Relaxed point defects in PSe (P21/c)

Each is one defect in a periodic cell, named by the atoms that it adds and removes. Nearby atoms may have rearranged, and its site needn't be the most stable one. Unless it was free, the lattice is the bulk crystal's, which may come from another functional.

One P vacancy (P31Se32, charge +1), loosely relaxed in r2SCAN+rVV10:
63
Lattice="-6.2172 0 -10.3264 11.1446 -7.3282 -0.0008 -11.1446 -7.3282 0.0008" pbc="T T T"
P 0.948 -4.986 -9.875
Se -8.788 -10.548 -9.658
P -10.07 -5.06 -9.75
Se -8.67 -3.267 -9.569
Se -5.627 -8.81 -9.225
Se -5.644 -1.631 -9.1
P -15.276 -7.283 -8.773
P -4.112 -7.179 -8.709
Se -0.857 -4.341 -8.682
P 1.959 -6.328 -8.458
Se -11.884 -4.441 -8.544
Se 0.309 -7.917 -8.437
Se -10.758 -7.857 -8.257
P -9.056 -6.356 -8.301
P -5.598 -13.245 -7.89
P -9.378 -9.585 -7.665
P 1.779 -9.508 -7.693
P -5.562 -5.861 -7.738
Se -4.132 -11.584 -7.352
P -5.809 -10.027 -7.29
P -5.743 -2.679 -7.07
Se -2.969 -8.108 -6.99
Se -14.07 -8.008 -7.008
Se -4.095 -4.26 -7.046
P 0.355 -10.9 -6.766
P 0.242 -3.608 -6.847
Se 1.792 -5.241 -6.456
Se -9.227 -5.174 -6.333
Se 5.025 -6.913 -5.88
P -4.765 -8.802 -5.803
Se -6.158 -7.007 -5.844
P -4.672 -1.321 -5.729
P -1.387 -13.233 -4.64
P -1.532 -5.952 -4.626
Se -11.275 -7.781 -4.482
Se -0.083 -7.695 -4.475
Se 3.198 -9.511 -3.883
Se -8.221 -9.385 -3.898
P -6.615 -10.937 -3.655
Se -3.246 -13.763 -3.447
Se -3.307 -6.672 -3.402
P -5.988 -3.446 -3.407
P -0.357 -11.991 -3.157
Se -2.038 -10.453 -3.175
P -0.525 -4.639 -3.192
Se -2.229 -3.103 -3.224
P -7.946 -4.349 -2.971
P 3.051 -5.013 -2.79
P -0.654 -8.766 -2.536
P -0.806 -1.456 -2.537
Se -5.256 -10.094 -2.04
Se 4.518 -6.607 -1.968
P 2.908 -8.183 -1.882
P 8.929 -7.356 -1.658
P -8.619 -9.061 -1.648
P -2.153 -7.447 -1.624
Se 5.902 -9.854 -1.508
Se -0.56 -13.161 -1.206
Se -0.644 -5.776 -1.213
Se -6.599 -8.394 -0.992
Se 2.389 -3.895 -0.885
Se 2.79 -11.374 -0.786
P 3.946 -9.465 -0.425

One P vacancy (P31Se32, charge +3), relaxed in r2SCAN+rVV10:
63
Lattice="-6.2172 0 -10.3264 11.1446 -7.3282 -0.0008 -11.1446 -7.3282 0.0008" pbc="T T T"
P -10.252 -5.113 -9.768
P 1.024 -5.071 -9.782
Se -8.84 -3.324 -9.617
Se -8.653 -10.659 -9.535
Se -5.782 -1.545 -9.202
P -15.376 -7.226 -8.895
Se -5.327 -9.572 -8.817
Se -0.78 -4.447 -8.569
Se -0.89 -11.814 -8.522
Se 0.3 -7.957 -8.379
P -3.952 -7.675 -8.415
P -9.177 -6.4 -8.353
P 1.988 -6.437 -8.352
Se -10.811 -7.992 -8.285
P -5.765 -13.127 -7.964
P 1.715 -9.619 -7.671
P -5.485 -6.198 -7.717
P -9.347 -9.62 -7.629
Se -4.683 -11.225 -7.198
Se -14.182 -8.018 -7.154
Se -4.175 -4.36 -7.238
P -5.862 -2.742 -7.24
P 0.251 -10.979 -6.759
P 0.326 -3.674 -6.758
Se -2.791 -8.271 -6.592
Se -9.319 -5.268 -6.367
Se 1.856 -5.319 -6.339
Se 5.051 -6.796 -5.941
P -4.768 -1.351 -5.87
Se -6.136 -7.192 -5.779
P -4.326 -8.187 -4.893
P -1.412 -13.294 -4.684
P -1.232 -5.905 -4.704
Se -11.163 -7.74 -4.494
Se -0.023 -7.778 -4.368
Se 3.2 -9.253 -4.078
Se -7.986 -9.371 -3.937
Se -3.268 -6.35 -3.646
P -6.432 -3.59 -3.648
Se 7.918 -6.598 -3.489
P -6.331 -10.889 -3.428
Se -2.076 -3.092 -3.27
P -0.432 -11.972 -3.22
Se -2.196 -10.503 -3.24
P -0.434 -4.655 -3.098
P -7.936 -4.984 -2.834
P 3.323 -4.944 -2.597
P -0.661 -1.436 -2.562
P -0.876 -8.806 -2.496
P -8.218 -8.16 -2.011
P 2.955 -8.208 -2.042
Se 4.664 -6.664 -1.972
Se -6.534 -6.613 -2.027
Se -5.348 -2.823 -1.817
P -2.386 -7.444 -1.721
P 8.99 -7.414 -1.677
Se -5.352 -10.014 -1.592
Se -0.606 -13.106 -1.247
Se -0.869 -5.856 -1.165
Se 2.552 -11.323 -0.866
Se 2.58 -3.941 -0.678
P 3.97 -9.551 -0.639
P -7.244 -9.431 -0.505

One P vacancy (P31Se32, charge -1), loosely relaxed in r2SCAN+rVV10:
63
Lattice="-6.2172 0 -10.3264 11.1446 -7.3282 -0.0008 -11.1446 -7.3282 0.0008" pbc="T T T"
P 0.888 -4.924 -9.877
P -10.158 -5.051 -9.799
Se -8.822 -10.502 -9.633
Se -8.789 -3.239 -9.648
Se -5.598 -8.929 -9.127
Se -5.527 -1.561 -9.149
P -4.061 -7.278 -8.722
Se -0.918 -4.283 -8.674
Se -0.821 -11.767 -8.58
P -15.123 -7.287 -8.64
Se 0.261 -7.867 -8.462
P 1.91 -6.282 -8.477
Se -10.862 -7.848 -8.295
P -9.147 -6.343 -8.346
P -5.546 -5.907 -7.861
P -5.487 -13.241 -7.818
P -9.441 -9.531 -7.664
P 1.713 -9.489 -7.743
P -5.816 -2.707 -7.193
Se -4.095 -11.578 -7.095
P -5.798 -10.047 -7.134
Se -4.141 -4.257 -7.142
Se -2.995 -8.084 -6.896
P 0.286 -10.885 -6.821
P 0.207 -3.578 -6.838
Se -2.978 -0.813 -6.799
Se 1.753 -5.22 -6.455
Se -9.273 -5.149 -6.392
Se -6.216 -6.953 -5.937
Se 4.943 -6.951 -5.902
P -4.813 -8.719 -5.695
P -4.856 -1.436 -5.686
P -1.372 -13.259 -4.553
P -1.37 -5.87 -4.61
Se -0.113 -7.753 -4.456
Se -11.002 -7.621 -4.358
Se -8.06 -9.479 -3.995
Se 2.997 -9.483 -3.967
P -6.608 -3.791 -3.595
P -6.548 -11.15 -3.507
Se -3.257 -6.418 -3.494
Se 7.998 -6.667 -3.343
P -0.441 -11.896 -3.124
Se -2.213 -10.452 -3.132
P -0.286 -4.669 -3.121
Se -1.9 -3.032 -3.116
P -7.968 -5.21 -2.613
P 3.052 -5.13 -2.551
P -0.808 -8.748 -2.507
P -0.452 -1.395 -2.448
Se -6.377 -6.727 -2.083
P 2.891 -8.337 -1.968
Se 4.566 -6.813 -1.997
Se -5.414 -2.94 -1.869
Se -5.677 -9.871 -1.791
P -7.683 -8.685 -1.839
P -2.253 -7.337 -1.68
P 9.16 -7.419 -1.557
Se -0.571 -5.827 -1.17
Se -0.554 -13.024 -1.134
Se 2.604 -11.473 -0.676
Se 2.386 -4.159 -0.729
P 3.964 -9.648 -0.59

One P vacancy (P31Se32, charge -3), loosely relaxed in r2SCAN+rVV10:
63
Lattice="-6.2172 0 -10.3264 11.1446 -7.3282 -0.0008 -11.1446 -7.3282 0.0008" pbc="T T T"
P -10.147 -5.084 -9.805
P 1.004 -5.057 -9.754
Se -5.098 -8.662 -9.618
Se -8.849 -3.227 -9.606
Se -8.634 -10.672 -9.537
Se -5.512 -1.467 -9.182
P -15.052 -7.257 -8.587
P -3.772 -7.172 -8.613
Se -12.036 -4.603 -8.62
Se -0.767 -4.381 -8.519
P -9.068 -6.358 -8.369
Se -10.723 -7.951 -8.321
Se 0.191 -7.89 -8.286
P 1.964 -6.438 -8.346
P -5.426 -5.932 -7.944
P -5.171 -13.023 -7.702
P 1.594 -9.603 -7.65
P -9.267 -9.59 -7.641
Se -4.127 -4.198 -7.16
P -5.801 -2.673 -7.244
Se -3.677 -11.737 -6.808
P 0.163 -11.049 -6.82
Se -2.943 -0.913 -6.789
P 0.395 -3.613 -6.739
Se -3.145 -8.276 -6.56
Se 1.913 -5.277 -6.363
Se -9.268 -5.218 -6.398
P -5.208 -8.954 -6.037
Se -6.092 -6.88 -5.865
Se 4.998 -6.909 -5.94
P -4.883 -1.434 -5.697
P -1.394 -13.284 -4.665
P -1.573 -5.96 -4.643
Se -0.065 -7.66 -4.483
Se -11.137 -7.739 -4.332
Se 2.984 -9.431 -3.994
Se -8.093 -9.424 -3.935
P -6.424 -10.961 -3.592
Se -3.265 -13.879 -3.516
P -6.582 -3.686 -3.461
Se -2.098 -10.383 -3.254
Se -3.288 -6.66 -3.342
P -0.449 -11.966 -3.177
P -0.511 -4.622 -3.243
Se -2.208 -3.077 -3.191
P 3.284 -5.044 -2.699
P -0.627 -8.762 -2.578
P -8.081 -5.076 -2.615
P -0.762 -1.466 -2.462
P 2.785 -8.159 -2.083
Se 4.64 -6.778 -2.071
P -8.249 -8.294 -1.959
Se -6.606 -6.711 -1.965
Se -5.365 -10.108 -1.775
Se 5.552 -10.149 -1.673
P 8.901 -7.377 -1.684
P -2.052 -7.396 -1.605
Se -0.687 -13.103 -1.194
Se -0.546 -5.712 -1.248
Se 2.344 -11.404 -0.716
Se 2.655 -4.099 -0.707
P -7.188 -9.578 -0.542
P 3.513 -9.443 -0.428

One P vacancy (P31Se32, charge +2, atomic moments summing to 0.6 μB), loosely relaxed in r2SCAN+rVV10:
63
Lattice="-6.2172 0 -10.3264 11.1446 -7.3282 -0.0008 -11.1446 -7.3282 0.0008" pbc="T T T"
P 0.923 -4.969 -9.866
Se -8.821 -10.528 -9.663
P -10.069 -5.054 -9.748
Se -8.66 -3.266 -9.568
Se -5.617 -8.805 -9.248
Se -5.635 -1.658 -9.096
P -15.264 -7.311 -8.779
P -4.109 -7.171 -8.721
Se -0.882 -4.358 -8.657
Se -0.741 -11.756 -8.553
P 1.969 -6.328 -8.482
Se 0.323 -7.91 -8.439
P -9.056 -6.346 -8.294
Se -10.768 -7.845 -8.225
P -5.588 -13.251 -7.923
P -9.396 -9.578 -7.661
P 1.786 -9.51 -7.692
P -5.565 -5.866 -7.741
Se -4.121 -11.587 -7.402
P -5.804 -10.035 -7.324
P -5.737 -2.689 -7.055
Se -2.959 -8.107 -7.011
Se -14.054 -8.031 -7.017
Se -4.097 -4.274 -7.029
P 0.344 -10.89 -6.768
P 0.237 -3.616 -6.838
Se 1.781 -5.262 -6.46
Se -9.244 -5.171 -6.329
Se -6.158 -7.031 -5.857
Se 5.036 -6.909 -5.906
P -4.756 -8.816 -5.836
P -4.659 -1.316 -5.733
P -1.375 -13.22 -4.644
P -1.527 -5.957 -4.646
Se -11.261 -7.767 -4.473
Se -0.034 -7.668 -4.459
Se -8.233 -9.357 -3.879
Se 3.211 -9.446 -3.868
P -6.618 -10.916 -3.696
Se -3.24 -13.762 -3.467
Se -3.286 -6.685 -3.409
P -5.984 -3.398 -3.413
Se -2.016 -10.423 -3.194
P -0.543 -4.628 -3.211
Se -2.239 -3.095 -3.245
P -0.354 -11.986 -3.145
P -7.944 -4.302 -2.986
P 3.119 -5.015 -2.717
P -0.62 -8.751 -2.535
P -0.822 -1.454 -2.546
Se -5.293 -10.125 -2.031
P 2.898 -8.173 -1.852
Se 4.556 -6.624 -1.944
P -8.703 -9.109 -1.66
P 8.914 -7.352 -1.665
P -2.13 -7.443 -1.625
Se 5.904 -9.833 -1.501
Se -0.589 -13.146 -1.195
Se -0.664 -5.74 -1.214
Se -6.635 -8.602 -0.877
Se 2.362 -3.929 -0.853
Se 2.782 -11.363 -0.798
P 3.95 -9.467 -0.408

One P vacancy (P31Se32, charge -2, atomic moments summing to 0.5 μB), loosely relaxed in r2SCAN+rVV10:
63
Lattice="-6.2172 0 -10.3264 11.1446 -7.3282 -0.0008 -11.1446 -7.3282 0.0008" pbc="T T T"
P -10.157 -5.073 -9.807
P 1.047 -5.033 -9.748
Se -5.217 -8.669 -9.616
Se -8.82 -3.244 -9.606
Se -8.62 -10.628 -9.519
Se -5.565 -1.559 -9.117
P -3.831 -7.236 -8.685
P -15.162 -7.25 -8.623
Se -12.022 -4.54 -8.629
Se -0.757 -4.397 -8.537
P -9.107 -6.346 -8.355
Se -10.761 -7.93 -8.322
Se 0.263 -7.866 -8.311
P 2.021 -6.396 -8.332
P -5.425 -5.954 -7.889
P -5.355 -13.062 -7.759
P 1.652 -9.578 -7.664
P -9.3 -9.562 -7.633
P -5.817 -2.728 -7.159
Se -3.924 -11.617 -6.985
Se -4.121 -4.249 -7.049
P 0.186 -10.991 -6.836
Se -2.992 -0.841 -6.825
Se -3.022 -8.203 -6.714
P 0.371 -3.603 -6.747
Se -9.302 -5.195 -6.388
Se 1.913 -5.242 -6.35
Se -6.201 -7.047 -6.031
Se 4.951 -6.927 -5.925
P -4.933 -8.951 -5.845
P -4.88 -1.413 -5.685
P -1.426 -13.248 -4.626
P -1.506 -5.934 -4.624
Se -11.179 -7.707 -4.37
Se -0.038 -7.663 -4.446
Se 3.034 -9.471 -4.013
Se -8.083 -9.432 -3.941
P -6.473 -11.013 -3.555
Se -3.275 -13.862 -3.465
P -6.531 -3.723 -3.502
Se -3.251 -6.633 -3.361
P -0.443 -11.955 -3.152
Se -2.093 -10.372 -3.201
P -0.49 -4.599 -3.202
Se -2.191 -3.062 -3.194
P 3.225 -5.076 -2.671
P -8.022 -5.098 -2.647
P -0.616 -8.755 -2.533
P -0.756 -1.437 -2.479
P 2.816 -8.224 -2.093
P -8.235 -8.288 -1.96
Se 4.614 -6.777 -2.047
Se -6.565 -6.74 -1.973
Se -5.386 -10.162 -1.758
Se 5.605 -10.17 -1.697
P -2.064 -7.391 -1.594
P 8.918 -7.371 -1.648
Se -0.66 -13.101 -1.175
Se -0.552 -5.715 -1.222
Se 2.405 -11.402 -0.755
Se 2.603 -4.08 -0.707
P -7.201 -9.585 -0.535
P 3.672 -9.515 -0.514

One Se vacancy (P32Se31, charge +2), loosely relaxed in r2SCAN+rVV10:
63
Lattice="-6.2172 0 -10.3264 11.1446 -7.3282 -0.0008 -11.1446 -7.3282 0.0008" pbc="T T T"
P -10.136 -5.147 -9.766
P 1.036 -5.08 -9.758
Se -8.844 -3.287 -9.652
Se -8.71 -10.624 -9.535
Se -5.642 -1.55 -9.204
Se -5.649 -8.936 -9.127
P -4.146 -7.253 -8.764
P -15.284 -7.227 -8.733
Se -11.971 -4.592 -8.567
Se -0.779 -4.473 -8.552
Se -10.792 -7.948 -8.273
Se 0.31 -7.915 -8.323
P -9.097 -6.423 -8.318
P 2.029 -6.417 -8.336
P -5.589 -13.218 -7.788
P -5.607 -5.91 -7.84
P 1.704 -9.613 -7.685
P -9.364 -9.606 -7.605
Se -4.142 -4.266 -7.265
Se -4.1 -11.609 -7.158
P -5.809 -2.696 -7.23
P -5.75 -10.033 -7.117
Se -14.113 -8.083 -6.996
Se -2.922 -8.039 -7.032
P 0.252 -11.002 -6.8
P 0.309 -3.656 -6.743
Se -9.275 -5.237 -6.367
Se 1.853 -5.289 -6.344
Se -6.116 -6.976 -5.861
Se 4.982 -6.981 -5.86
P -4.661 -8.709 -5.756
P -4.755 -1.43 -5.788
P -1.465 -13.279 -4.599
P -1.389 -5.926 -4.636
Se -0.099 -7.78 -4.434
Se -11.144 -7.681 -4.425
Se 3.04 -9.412 -3.927
Se -8.041 -9.401 -3.833
P -6.562 -3.722 -3.691
Se -3.256 -6.476 -3.472
P -6.101 -10.705 -3.438
Se 7.89 -6.654 -3.401
Se -2.236 -10.441 -3.199
Se -2.032 -3.092 -3.212
P -0.52 -11.945 -3.136
P -0.39 -4.671 -3.139
P 3.089 -4.291 -3.004
P -8.027 -5.09 -2.773
P -0.822 -8.792 -2.512
P -0.619 -1.446 -2.521
Se -6.614 -6.652 -1.913
Se -5.317 -2.989 -1.945
P 2.494 -9.052 -1.769
P -8.284 -8.199 -1.783
P -2.237 -7.358 -1.657
P 9.02 -7.456 -1.618
Se -5.275 -9.888 -1.524
Se -0.648 -13.093 -1.167
Se -0.602 -5.822 -1.18
Se 2.501 -11.225 -0.835
Se 2.735 -4.062 -0.804
P 4.229 -9.643 -0.541
P -7.202 -9.525 -0.387

One Se vacancy (P32Se31, charge -2), loosely relaxed in r2SCAN+rVV10:
63
Lattice="-6.2172 0 -10.3264 11.1446 -7.3282 -0.0008 -11.1446 -7.3282 0.0008" pbc="T T T"
P 0.943 -5.067 -9.855
P -10.166 -5.059 -9.792
Se -8.802 -10.606 -9.647
Se -8.761 -3.277 -9.578
Se -5.512 -1.611 -9.163
Se -5.604 -8.935 -9.106
P -4.048 -7.306 -8.716
Se -0.828 -11.764 -8.575
P -15.132 -7.311 -8.644
Se -0.854 -4.453 -8.631
Se -10.856 -7.909 -8.359
Se 0.294 -7.924 -8.369
P 1.973 -6.373 -8.411
P -9.162 -6.375 -8.349
P -5.497 -13.279 -7.804
P -5.514 -5.931 -7.841
P -9.43 -9.581 -7.711
P 1.734 -9.563 -7.661
Se -4.091 -4.28 -7.161
P -5.784 -2.751 -7.195
Se -4.12 -11.606 -7.083
P -5.816 -10.053 -7.115
Se -2.991 -8.112 -6.881
P 0.277 -10.955 -6.781
P 0.26 -3.64 -6.834
Se -2.976 -0.846 -6.812
Se -9.302 -5.238 -6.363
Se 1.846 -5.237 -6.427
Se 4.919 -7.019 -5.897
Se -6.198 -6.94 -5.91
P -4.812 -8.729 -5.681
P -4.846 -1.473 -5.686
P -1.498 -13.261 -4.573
P -1.394 -5.905 -4.583
Se -11.225 -7.701 -4.413
Se -0.021 -7.697 -4.426
Se -8.123 -9.264 -4.018
P -6.548 -10.984 -3.796
Se 2.959 -9.306 -3.779
Se -3.226 -6.531 -3.407
P -6.578 -3.589 -3.413
Se 7.851 -6.58 -3.34
P -0.424 -11.973 -3.17
Se -2.085 -10.405 -3.182
P -0.365 -4.616 -3.142
Se -2.091 -3.094 -3.119
P 3.661 -5.242 -2.844
P -8.008 -5.042 -2.588
P -0.644 -8.764 -2.496
P -0.664 -1.433 -2.475
Se -5.299 -10.037 -1.998
P -8.199 -8.267 -1.991
Se -6.513 -6.697 -2.004
P 2.809 -8.132 -1.799
Se 5.629 -10.122 -1.622
P -2.125 -7.394 -1.627
P 9.005 -7.414 -1.587
Se -0.597 -13.102 -1.179
Se -0.575 -5.773 -1.178
Se 2.758 -4.203 -1.023
P -7.059 -9.64 -0.713
Se 2.515 -11.509 -0.612
P 3.702 -9.441 -0.486

One Se vacancy (P32Se31, charge +1, atomic moments summing to 0.5 μB), loosely relaxed in r2SCAN+rVV10:
63
Lattice="-6.2172 0 -10.3264 11.1446 -7.3282 -0.0008 -11.1446 -7.3282 0.0008" pbc="T T T"
P -10.141 -5.111 -9.791
P 1.023 -5.082 -9.756
Se -8.697 -10.641 -9.554
Se -8.826 -3.271 -9.619
Se -5.661 -8.891 -9.154
Se -5.64 -1.554 -9.179
P -4.137 -7.227 -8.77
P -15.274 -7.228 -8.738
Se -11.986 -4.548 -8.61
Se -0.774 -4.439 -8.545
P -9.116 -6.406 -8.354
Se -10.786 -7.956 -8.34
Se 0.299 -7.901 -8.295
P 2.025 -6.405 -8.322
P -5.592 -5.865 -7.865
P -5.58 -13.212 -7.801
P 1.688 -9.604 -7.661
P -9.343 -9.59 -7.642
Se -4.111 -11.578 -7.189
P -5.776 -10.015 -7.157
Se -4.126 -4.251 -7.205
P -5.791 -2.684 -7.195
Se -14.097 -8.073 -7
Se -2.975 -8.027 -7.002
P 0.221 -10.998 -6.814
P 0.335 -3.629 -6.747
Se -9.324 -5.249 -6.385
Se 1.871 -5.267 -6.337
Se -6.204 -6.953 -5.95
Se 5.012 -6.956 -5.857
P -4.741 -8.688 -5.755
P -4.73 -1.407 -5.773
P -1.469 -13.317 -4.594
P -1.389 -5.927 -4.63
Se -0.155 -7.815 -4.449
Se -11.144 -7.709 -4.427
Se 3.082 -9.396 -3.961
Se -7.944 -9.236 -3.894
P -6.491 -3.665 -3.633
P -6.347 -10.844 -3.451
Se -3.286 -6.455 -3.501
Se 7.902 -6.688 -3.369
P -0.519 -11.968 -3.15
Se -2.264 -10.496 -3.208
Se -2.005 -3.121 -3.179
P -0.36 -4.707 -3.125
P -7.937 -5.059 -2.736
P 3.461 -5.006 -2.621
P -0.886 -8.818 -2.52
P -0.585 -1.469 -2.506
P -8.251 -8.199 -1.899
Se -5.315 -2.839 -1.882
P 2.466 -8.968 -1.837
Se -6.573 -6.583 -1.806
P -2.309 -7.379 -1.685
Se -5.33 -9.97 -1.627
P 9.053 -7.486 -1.599
Se -0.628 -13.106 -1.171
Se -0.644 -5.878 -1.185
Se 2.494 -11.124 -0.866
Se 2.694 -4.063 -0.75
P -7.202 -9.493 -0.455
P 4.172 -9.498 -0.544

One Se vacancy (P32Se31, charge -1, atomic moments summing to 0.5 μB), loosely relaxed in r2SCAN+rVV10:
63
Lattice="-6.2172 0 -10.3264 11.1446 -7.3282 -0.0008 -11.1446 -7.3282 0.0008" pbc="T T T"
P -10.169 -5.069 -9.788
P 0.967 -5.082 -9.824
Se -8.801 -10.606 -9.63
Se -8.77 -3.283 -9.576
Se -5.532 -1.587 -9.157
Se -5.593 -8.916 -9.119
P -15.157 -7.276 -8.665
P -4.03 -7.301 -8.686
Se -0.835 -11.776 -8.581
Se -0.843 -4.468 -8.618
Se 0.3 -7.923 -8.356
P -9.159 -6.384 -8.351
P 1.989 -6.385 -8.384
Se -10.855 -7.915 -8.35
P -5.513 -13.256 -7.807
P -5.51 -5.919 -7.845
P -9.431 -9.583 -7.692
P 1.731 -9.57 -7.656
Se -4.087 -4.269 -7.16
P -5.783 -2.74 -7.196
Se -4.118 -11.601 -7.085
P -5.804 -10.05 -7.143
Se -2.975 -8.135 -6.863
P 0.266 -10.955 -6.787
P 0.254 -3.639 -6.819
Se -2.979 -0.802 -6.843
Se -9.312 -5.24 -6.37
Se 1.834 -5.241 -6.407
Se 4.924 -7.006 -5.909
Se -6.185 -6.946 -5.918
P -4.814 -8.741 -5.687
P -4.827 -1.455 -5.704
P -1.46 -13.26 -4.569
P -1.41 -5.91 -4.592
Se -11.187 -7.7 -4.42
Se -0.027 -7.696 -4.425
Se -8.056 -9.379 -4.048
Se 3.01 -9.298 -3.829
P -6.547 -11.095 -3.666
P -6.538 -3.596 -3.455
Se 7.884 -6.574 -3.351
Se -3.237 -6.543 -3.413
P -0.407 -11.957 -3.16
Se -2.082 -10.403 -3.168
P -0.392 -4.62 -3.144
Se -2.09 -3.082 -3.138
P 3.322 -5.232 -2.767
P -7.99 -5.023 -2.625
P -0.654 -8.752 -2.493
P -0.651 -1.433 -2.491
P -8.207 -8.285 -2.056
Se -6.525 -6.713 -2.027
Se -5.368 -10.19 -1.915
P 2.915 -8.107 -1.889
Se 5.696 -10.1 -1.675
P -2.138 -7.392 -1.627
P 9.036 -7.398 -1.591
Se -0.566 -13.087 -1.174
Se -0.599 -5.764 -1.172
Se 2.616 -4.141 -0.903
Se 2.561 -11.389 -0.67
P -7.157 -9.636 -0.678
P 3.834 -9.446 -0.518

One interstitial P atom (P33Se32, charge +1), loosely relaxed in r2SCAN+rVV10:
65
Lattice="-6.2172 0 -10.3264 11.1446 -7.3282 -0.0008 -11.1446 -7.3282 0.0008" pbc="T T T"
P 1.03 -5.049 -9.859
P -10.202 -5.151 -9.84
Se -8.981 -3.25 -9.678
Se -8.699 -10.613 -9.604
Se -6.098 -1.358 -9.232
Se -5.329 -8.498 -9.128
P -15.579 -7.151 -8.898
Se -12.083 -4.634 -8.687
Se -0.803 -4.395 -8.717
P -3.527 -7.259 -8.458
Se -10.82 -7.941 -8.362
Se 0.153 -7.87 -8.438
P 1.915 -6.409 -8.374
P -9.158 -6.369 -8.341
P -4.606 -3.766 -8.05
P -5.775 -13.084 -7.867
P -9.391 -9.588 -7.689
P 1.489 -9.585 -7.726
Se -4.21 -11.499 -7.326
P -5.784 -9.857 -7.339
P -6.243 -2.527 -7.253
P -4.635 -5.81 -7.204
Se -3.236 -0.738 -7.213
P 0.054 -11.018 -6.89
P 0.244 -3.621 -6.866
Se -2.786 -8.367 -6.642
Se 1.749 -5.272 -6.402
Se -9.408 -5.183 -6.407
Se -3.259 -4.383 -6.255
Se 4.893 -6.796 -5.888
P -4.982 -1.336 -5.884
Se -6.006 -6.857 -5.767
P -4.81 -8.83 -5.665
P -1.507 -13.321 -4.692
Se -11.288 -7.795 -4.541
P -1.37 -6.054 -4.425
Se 0.084 -7.773 -4.307
Se -8.051 -9.397 -4.094
Se 3.033 -9.397 -4.05
P -6.472 -11.001 -3.655
P -6.618 -3.737 -3.652
Se 7.832 -6.616 -3.494
P -0.46 -12.023 -3.262
Se -2.088 -10.421 -3.183
Se -3.16 -6.725 -3.212
Se -2.089 -3.179 -3.075
P -0.379 -4.692 -3.042
P 3.21 -5.08 -2.821
P -8.079 -5.083 -2.723
P -0.702 -1.446 -2.545
P -0.568 -8.893 -2.427
P -8.29 -8.282 -2.096
P 2.943 -8.26 -2.051
Se 4.629 -6.726 -2.096
Se -6.633 -6.72 -2.045
Se -5.425 -2.948 -1.899
Se -5.418 -10.156 -1.839
P 8.935 -7.431 -1.693
P -1.991 -7.526 -1.458
Se -0.661 -13.129 -1.272
Se -0.52 -5.825 -1.05
Se 2.543 -4.08 -0.887
Se 2.498 -11.333 -0.803
P -7.266 -9.58 -0.665
P 3.965 -9.594 -0.648

One interstitial P atom (P33Se32, charge +3), loosely relaxed in r2SCAN+rVV10:
65
Lattice="-6.2172 0 -10.3264 11.1446 -7.3282 -0.0008 -11.1446 -7.3282 0.0008" pbc="T T T"
P 0.959 -5.015 -9.895
P -10.411 -5.007 -9.749
Se -8.845 -10.523 -9.643
Se -8.734 -3.369 -9.478
Se -5.443 -8.83 -9.153
Se -5.402 -1.63 -9.113
P -13.098 -9.604 -9.014
Se -11.374 -8.156 -8.632
P -3.84 -7.292 -8.559
Se -0.909 -4.404 -8.56
P -15.022 -7.377 -8.456
P -8.683 -5.525 -8.483
Se -0.908 -11.675 -8.383
Se 0.306 -7.935 -8.44
P 1.923 -6.295 -8.417
P -5.456 -13.233 -7.937
P -9.65 -9.412 -7.843
P -5.347 -5.91 -7.769
P 1.723 -9.477 -7.572
P -5.781 -10.017 -7.227
P -5.811 -2.767 -7.177
Se -4.134 -11.601 -7.062
Se -4.074 -4.22 -6.875
Se -2.916 -8.209 -6.718
P 0.25 -3.51 -6.728
P 0.288 -10.87 -6.64
Se -9.291 -5.154 -6.351
Se 1.731 -5.169 -6.4
Se -3.156 -0.766 -6.436
Se 4.715 -6.903 -6.099
Se -6.16 -6.965 -5.913
P -4.841 -8.787 -5.671
P -5.157 -1.377 -5.587
P -1.407 -13.237 -4.524
P -1.438 -5.84 -4.55
Se -0.014 -7.601 -4.381
Se -11.095 -7.645 -4.347
Se 2.969 -9.632 -3.974
Se -8.078 -9.428 -3.952
P -6.536 -11.127 -3.793
P -6.524 -3.839 -3.553
Se -3.261 -6.484 -3.373
Se 7.957 -6.583 -3.292
Se -2.053 -10.345 -3.24
P -0.383 -11.903 -3.129
P -0.417 -4.564 -3.094
Se -2.058 -2.98 -3.047
P 3.201 -5.255 -2.884
P -7.938 -5.198 -2.555
P -0.671 -8.695 -2.486
P -0.568 -1.376 -2.414
Se 4.634 -6.908 -2.295
Se -5.224 -10.431 -2.077
P 2.885 -8.372 -2.071
P -8.151 -8.349 -1.91
Se -6.453 -6.854 -1.9
Se -5.402 -2.877 -1.836
P -2.164 -7.35 -1.6
P 9.113 -7.344 -1.511
Se -0.569 -12.97 -1.108
Se -0.606 -5.731 -1.134
P -7.053 -9.953 -0.886
Se 2.629 -4.309 -0.858
Se 2.645 -11.46 -0.627
P 3.959 -9.597 -0.593
